Relaxed structures from a DFT study of CH3N(C)CHCO adsorbed on Co(0001)

They can include metastable forms and reference structures, such as a clean host or a free molecule. Learned potentials proposed many of the starting structures, and made any amorphous part.

A slab (C4Co64H4NO, net moment 101.3 μB), relaxed in rev-vdW-DF2 with the first 32 atoms held:
74
Lattice="9.913 0 0 -4.9565 8.5849 0 0 0 22.5" pbc="T T F"
Co 0 1.431 6
Co 2.478 1.431 6
Co 4.957 1.431 6
Co 7.435 1.431 6
Co -1.239 3.577 6
Co 1.239 3.577 6
Co 3.717 3.577 6
Co 6.196 3.577 6
Co -2.478 5.723 6
Co 0 5.723 6
Co 2.478 5.723 6
Co 4.957 5.723 6
Co -3.717 7.87 6
Co -1.239 7.87 6
Co 1.239 7.87 6
Co 3.717 7.87 6
Co 1.239 0.715 8.001
Co 3.717 0.715 8.001
Co 6.196 0.715 8.001
Co 8.674 0.715 8.001
Co 0 2.862 8.001
Co 2.478 2.862 8.001
Co 4.957 2.862 8.001
Co 7.435 2.862 8.001
Co -1.239 5.008 8.001
Co 1.239 5.008 8.001
Co 3.717 5.008 8.001
Co 6.196 5.008 8.001
Co -2.478 7.154 8.001
Co 0 7.154 8.001
Co 2.478 7.154 8.001
Co 4.957 7.154 8.001
Co -0.008 1.424 10.041
Co 2.478 1.432 10.028
Co 4.959 1.431 10.029
Co 7.449 1.419 10.046
Co -1.231 3.578 10.033
Co 1.24 3.576 10.039
Co 3.72 3.578 10.028
Co 6.202 3.575 10.027
Co -2.468 5.723 10.026
Co 0.013 5.727 10.034
Co 2.48 5.725 10.033
Co 4.959 5.733 10.035
Co -3.722 7.863 10.034
Co -1.226 7.87 10.031
Co 1.249 7.863 10.022
Co 3.721 7.87 10.072
Co 1.253 0.732 11.957
Co 3.695 0.732 11.958
Co 6.183 0.8 11.983
Co -0.004 2.868 11.978
Co 2.478 2.866 11.973
Co 4.95 2.883 11.957
Co 7.448 2.899 11.965
Co -1.225 5.014 11.97
Co 1.239 4.989 11.979
Co 3.72 4.982 11.959
Co 6.215 5 11.955
Co -0.058 7.139 12.045
Co 5.013 7.134 12.029
Co -2.451 7.154 11.955
Co 8.667 0.773 12.098
Co 2.525 7.101 12.111
C 1.183 7.854 13.155
C 3.623 7.824 13.546
N 6.515 0.334 13.972
O 4.73 7.313 13.967
C 7.956 0.433 14.06
H 4.634 0.706 14.799
H 8.347 0.996 14.913
C 5.687 0.872 15.057
H 5.874 1.949 15.156
H 5.933 0.356 15.999

A slab (C4Co64H4NO, net moment 101.5 μB), relaxed in rev-vdW-DF2 with the first 32 atoms held:
74
Lattice="9.913 0 0 -4.9565 8.5849 0 0 0 22.5" pbc="T T F"
Co 0 1.431 6
Co 2.478 1.431 6
Co 4.957 1.431 6
Co 7.435 1.431 6
Co -1.239 3.577 6
Co 1.239 3.577 6
Co 3.717 3.577 6
Co 6.196 3.577 6
Co -2.478 5.723 6
Co 0 5.723 6
Co 2.478 5.723 6
Co 4.957 5.723 6
Co -3.717 7.87 6
Co -1.239 7.87 6
Co 1.239 7.87 6
Co 3.717 7.87 6
Co 1.239 0.715 8.001
Co 3.717 0.715 8.001
Co 6.196 0.715 8.001
Co 8.674 0.715 8.001
Co 0 2.862 8.001
Co 2.478 2.862 8.001
Co 4.957 2.862 8.001
Co 7.435 2.862 8.001
Co -1.239 5.008 8.001
Co 1.239 5.008 8.001
Co 3.717 5.008 8.001
Co 6.196 5.008 8.001
Co -2.478 7.154 8.001
Co 0 7.154 8.001
Co 2.478 7.154 8.001
Co 4.957 7.154 8.001
Co 0 1.427 10.041
Co 2.487 1.435 10.04
Co 4.977 1.423 10.044
Co -1.244 3.568 10.021
Co 1.258 3.577 10.043
Co 3.713 3.572 10.035
Co 6.193 3.571 10.03
Co -2.479 5.718 10.031
Co 0.005 5.723 10.021
Co 2.487 5.726 10.026
Co 4.955 5.717 10.041
Co -3.719 7.851 9.995
Co -1.237 7.865 10.024
Co 1.247 7.885 10.045
Co 3.73 7.876 10.028
Co 7.437 1.421 10.07
Co 1.278 0.68 11.994
Co 3.723 0.701 11.961
Co 8.718 0.697 12.048
Co -0.021 2.95 11.973
Co 4.934 2.88 11.962
Co 7.445 2.897 12.028
Co -1.254 5.032 11.961
Co 1.251 5.048 11.961
Co 3.708 5.004 11.979
Co 6.197 5.005 11.975
Co -0.005 7.15 11.959
Co 2.495 7.148 11.954
Co -2.479 7.156 11.965
Co 4.973 7.153 11.966
Co 6.163 0.71 12.085
Co 2.483 2.857 12.105
C 1.205 2.055 13.201
C 7.669 1.701 13.53
O 6.585 1.11 13.946
C 8.974 1.324 14.006
N 0.114 2.34 13.992
H 9.066 0.581 14.81
H 0.987 4.002 14.922
C 0.167 3.297 15.107
H -0.789 3.836 15.158
H 0.342 2.753 16.049

A slab (C4Co64H4NO, net moment 102.7 μB), relaxed in rev-vdW-DF2 with the first 32 atoms held:
74
Lattice="9.913 0 0 -4.9565 8.5849 0 0 0 22.5" pbc="T T F"
Co 0 1.431 6
Co 2.478 1.431 6
Co 4.957 1.431 6
Co 7.435 1.431 6
Co -1.239 3.577 6
Co 1.239 3.577 6
Co 3.717 3.577 6
Co 6.196 3.577 6
Co -2.478 5.723 6
Co 0 5.723 6
Co 2.478 5.723 6
Co 4.957 5.723 6
Co -3.717 7.87 6
Co -1.239 7.87 6
Co 1.239 7.87 6
Co 3.717 7.87 6
Co 1.239 0.715 8.001
Co 3.717 0.715 8.001
Co 6.196 0.715 8.001
Co 8.674 0.715 8.001
Co 0 2.862 8.001
Co 2.478 2.862 8.001
Co 4.957 2.862 8.001
Co 7.435 2.862 8.001
Co -1.239 5.008 8.001
Co 1.239 5.008 8.001
Co 3.717 5.008 8.001
Co 6.196 5.008 8.001
Co -2.478 7.154 8.001
Co 0 7.154 8.001
Co 2.478 7.154 8.001
Co 4.957 7.154 8.001
Co 0.004 1.429 10.029
Co 2.483 1.429 10.036
Co 4.962 1.43 10.038
Co 7.438 1.438 10.039
Co 1.241 3.582 10.012
Co 3.724 3.576 10.038
Co 0.007 5.723 10.033
Co 2.487 5.725 10.034
Co 4.968 5.713 10.043
Co -3.713 7.866 10.03
Co -1.23 7.863 10.014
Co 1.248 7.868 10.033
Co 3.724 7.867 10.032
Co -1.241 3.568 10.053
Co 6.204 3.576 10.053
Co -2.485 5.716 10.053
Co 1.224 0.703 11.975
Co 3.698 0.69 12.027
Co 6.209 0.693 11.968
Co 8.678 0.718 11.967
Co 0.027 2.852 11.964
Co 2.448 2.855 12.018
Co -1.187 5.032 11.959
Co 1.26 5.002 11.968
Co 3.706 5.026 11.972
Co -2.472 7.173 11.963
Co 0.007 7.174 11.97
Co 2.491 7.159 11.974
Co 4.963 7.151 11.969
Co 4.936 2.845 12.081
Co 7.483 2.863 12.058
Co 6.219 5.039 12.064
C 3.652 2.121 13.262
C 5.746 3.315 13.712
O 6.907 3.969 13.685
N 3.9 2.265 14.591
C 5.073 2.933 14.865
H 2.164 1.263 15.143
C 2.99 1.793 15.629
H 5.379 3.104 15.898
H 2.595 2.644 16.202
H 3.52 1.108 16.307

A slab (C4Co64H4NO, net moment 102.7 μB), relaxed in rev-vdW-DF2 with the first 32 atoms held:
74
Lattice="9.913 0 0 -4.9565 8.5849 0 0 0 22.5" pbc="T T F"
Co 0 1.431 6
Co 2.478 1.431 6
Co 4.957 1.431 6
Co 7.435 1.431 6
Co -1.239 3.577 6
Co 1.239 3.577 6
Co 3.717 3.577 6
Co 6.196 3.577 6
Co -2.478 5.723 6
Co 0 5.723 6
Co 2.478 5.723 6
Co 4.957 5.723 6
Co -3.717 7.87 6
Co -1.239 7.87 6
Co 1.239 7.87 6
Co 3.717 7.87 6
Co 1.239 0.715 8.001
Co 3.717 0.715 8.001
Co 6.196 0.715 8.001
Co 8.674 0.715 8.001
Co 0 2.862 8.001
Co 2.478 2.862 8.001
Co 4.957 2.862 8.001
Co 7.435 2.862 8.001
Co -1.239 5.008 8.001
Co 1.239 5.008 8.001
Co 3.717 5.008 8.001
Co 6.196 5.008 8.001
Co -2.478 7.154 8.001
Co 0 7.154 8.001
Co 2.478 7.154 8.001
Co 4.957 7.154 8.001
Co 0.005 1.428 10.031
Co 2.482 1.426 10.034
Co 4.965 1.442 10.049
Co 7.441 1.424 10.032
Co -1.23 3.575 10.033
Co 1.25 3.58 10.027
Co 3.725 3.57 10.046
Co -2.484 5.711 10.049
Co 0.004 5.728 10.03
Co 2.481 5.721 10.011
Co 4.966 5.72 10.046
Co -3.711 7.869 10.034
Co -1.235 7.867 10.033
Co 1.237 7.864 10.03
Co 3.721 7.859 10.027
Co 6.194 3.578 10.063
Co 1.243 0.714 11.974
Co 3.726 0.711 11.974
Co 6.214 0.689 11.967
Co 8.684 0.704 11.966
Co 2.466 2.829 11.965
Co 7.471 2.841 11.963
Co 0.015 2.859 11.967
Co -1.206 5.005 11.967
Co 1.208 4.992 12.015
Co 3.748 4.989 12.043
Co -2.47 7.149 11.974
Co -0.011 7.161 11.976
Co 2.477 7.191 12.013
Co 4.979 7.182 11.965
Co 4.949 2.825 12.067
Co 6.223 5.034 12.068
C 2.474 5.729 13.201
O 5.735 3.841 13.695
C 4.579 4.516 13.679
N 2.724 5.591 14.537
C 3.889 4.919 14.82
H 0.981 6.586 15.083
C 1.843 6.121 15.573
H 4.184 4.75 15.857
H 1.499 5.306 16.228
H 2.376 6.875 16.172
